Relaxed surfaces of Pt3Al (P4/mbm)

Miller indices refer to the conventional cell with roughly a = 5.5 Å, c = 7.9 Å. A slab's termination, or an adsorbate's site, needn't be the most stable one. Unless it was free, the lattice is the bulk crystal's, which may come from another functional.

A (101) slab with H added as an adsorbate (Al8HPt24), relaxed in RPBE with the first 16 atoms held:
33
Lattice="5.5428 0 0 0 9.7255 0 0 0 21.5917" pbc="T T F"
Pt 3.762 9.154 5.987
Pt 4.098 4.05 6.133
Pt 1.358 4.089 6.106
Al 0.007 6.333 6.141
Pt 5.519 1.558 6.193
Al 2.687 1.712 6.192
Pt 2.782 6.485 6.176
Pt 1.007 8.709 6.355
Pt 4.501 7.556 8.149
Al 2.78 4.855 8.265
Pt 2.741 0.036 8.421
Al 0.012 0.159 8.438
Pt 1.411 2.533 8.405
Pt 4.181 2.498 8.443
Pt 0.011 4.952 8.437
Pt 1.707 7.176 8.707
Pt 3.819 5.963 10.387
Al 0.004 3.223 10.645
Pt 1.376 0.875 10.664
Pt 4.141 0.866 10.681
Pt 2.796 3.365 10.656
Pt 5.506 8.186 10.668
Pt 1.024 5.577 10.94
Al 2.736 8.275 10.862
Pt 4.522 4.366 12.722
Al 2.856 1.699 12.861
Pt 0.033 1.811 12.904
Pt 2.755 6.58 12.924
Al 5.467 6.771 12.929
Pt 1.353 8.988 13.038
Pt 1.755 3.953 13.087
Pt 4.108 9.043 13.06
H 2.747 8.826 14.164
